Relaxed crystal structures

Al2VO5 (Cmcm), relaxed in r2SCAN+rVV10:
{"group": "Cmcm", "cell": {"a": 3.541, "b": 9.305, "c": 9.679}, "sites": [["Al", "8f", 0, 0.1413, 0.0557], ["V", "4c", 0, 0.8206, 0.25], ["O", "4c", 0, 0.2462, 0.25], ["O", "8f", 0, 0.0453, 0.6161], ["O", "8f", 0, 0.3128, 0.5687]]}

CuMg2V2O8 (P21/c), relaxed in r2SCAN+rVV10:
{"group": "P2_1/c", "cell": {"a": 6.375, "b": 8.095, "c": 6.125, "beta": 116.1}, "sites": [["Cu", "2a", 0, 0, 0], ["Mg", "4e", 0.2707, 0.2491, 0.3832], ["V", "4e", 0.2426, 0.625, 0.1368], ["O", "4e", 0.0071, 0.2389, 0.0032], ["O", "4e", 0.2265, 0.5027, 0.3583], ["O", "4e", 0.2463, 0.5033, 0.9201], ["O", "4e", 0.5006, 0.2314, 0.2407]]}

V5O9 (P-1), relaxed in r2SCAN+U+rVV10:
{"group": "P-1", "cell": {"a": 5.485, "b": 6.943, "c": 8.381, "alpha": 70.52, "beta": 74.7, "gamma": 71.86}, "sites": [["V", "1a", 0, 0, 0], ["V", "1c", 0, 0.5, 0], ["V", "2i", 0.2657, 0.183, 0.5755], ["V", "2i", 0.278, 0.6775, 0.5829], ["V", "2i", 0.3588, 0.6629, 0.1971], ["V", "2i", 0.3591, 0.146, 0.2119], ["O", "2i", 0.0274, 0.6885, 0.7565], ["O", "2i", 0.0647, 0.7012, 0.4189], ["O", "2i", 0.0887, 0.6961, 0.0795], ["O", "2i", 0.2531, 0.9638, 0.1353], ["O", "2i", 0.2863, 0.9949, 0.7947], ["O", "2i", 0.3107, 0.9647, 0.4642], ["O", "2i", 0.3724, 0.3508, 0.9772], ["O", "2i", 0.4079, 0.3487, 0.327], ["O", "2i", 0.4182, 0.3676, 0.6335]]}

RbMnVO4 (P63), relaxed in r2SCAN+rVV10:
{"group": "P6_3", "cell": {"a": 11.14, "c": 8.869}, "sites": [["Rb", "2a", 0, 0, 0], ["Rb", "6c", 0.0401, 0.5158, 0.4745], ["Mn", "2b", "1/3", "2/3", 0.8089], ["Mn", "6c", 0.1662, 0.8372, 0.1755], ["V", "2b", "1/3", "2/3", 0.2229], ["V", "6c", 0.1618, 0.8297, 0.7825], ["O", "2b", "1/3", "2/3", 0.0314], ["O", "6c", 0.0089, 0.1893, 0.7597], ["O", "6c", 0.032, 0.7135, 0.6671], ["O", "6c", 0.1121, 0.7791, 0.9648], ["O", "6c", 0.1714, 0.4852, 0.7457], ["O", "6c", 0.2377, 0.7365, 0.2929]]}

PaV3O6 (R3), relaxed in r2SCAN+rVV10:
{"group": "R3", "cell": {"a": 5.293, "c": 14.119}, "sites": [["Pa", "3a", 0, 0, 0], ["V", "3a", 0, 0, 0.2009], ["V", "3a", 0, 0, 0.5105], ["V", "3a", 0, 0, 0.7033], ["O", "9b", 0.0564, 0.3593, 0.2731], ["O", "9b", 0.0194, 0.6758, 0.7753]]}
